Relaxed crystal structures

Ca3C3Se (P-6m2), relaxed in r2SCAN:
{"group": "P-6m2", "cell": {"a": 4.076, "c": 9.236}, "sites": [["Ca", "1a", 0, 0, 0], ["Ca", "2h", "1/3", "2/3", 0.3053], ["C", "1e", "2/3", "1/3", 0], ["C", "2i", "2/3", "1/3", 0.1439], ["Se", "1b", 0, 0, 0.5]]}

Al2CO (Pna21), relaxed in r2SCAN:
{"group": "Pna2_1", "cell": {"a": 5.603, "b": 6.259, "c": 5.073}, "sites": [["O", "4a", 0.0795, 0.1239, 0], ["C", "4a", 0.1015, 0.6236, -0.0023], ["Al", "4a", 0.0771, 0.1336, 0.3819], ["Al", "4a", 0.0805, 0.618, 0.377]]}

Cs2CI (I-42d), relaxed in r2SCAN:
{"group": "I-42d", "cell": {"a": 10.823, "c": 11.619}, "sites": [["Cs", "16e", 0.8045, 0.0698, 0.7136], ["C", "8c", 0, 0, 0.0543], ["I", "8d", 0.3916, 0.25, 0.125]]}

Na2C2 (Immm), relaxed in LAK:
{"group": "Immm", "cell": {"a": 4.094, "b": 5.375, "c": 6.27}, "sites": [["Na", "4j", 0, 0.5, 0.2445], ["C", "4g", 0, 0.1168, 0]]}

Na2CBr (Immm), relaxed in r2SCAN:
{"group": "Immm", "cell": {"a": 3.808, "b": 14.138, "c": 6.821}, "sites": [["Na", "4j", 0.5, 0, 0.249], ["Na", "4h", 0, 0.3134, 0.5], ["C", "4g", 0, 0.0444, 0], ["Br", "4g", 0, 0.3392, 0]]}

Cs3(CN)2Cl (P-3m1), relaxed in r2SCAN:
{"group": "P-3m1", "cell": {"a": 5.768, "c": 7.828}, "sites": [["Cl", "1a", 0, 0, 0], ["Cs", "1b", 0, 0, 0.5], ["Cs", "2d", "1/3", "2/3", 0.1546], ["C", "2d", "1/3", "2/3", 0.591], ["N", "2d", "1/3", "2/3", 0.7405]]}
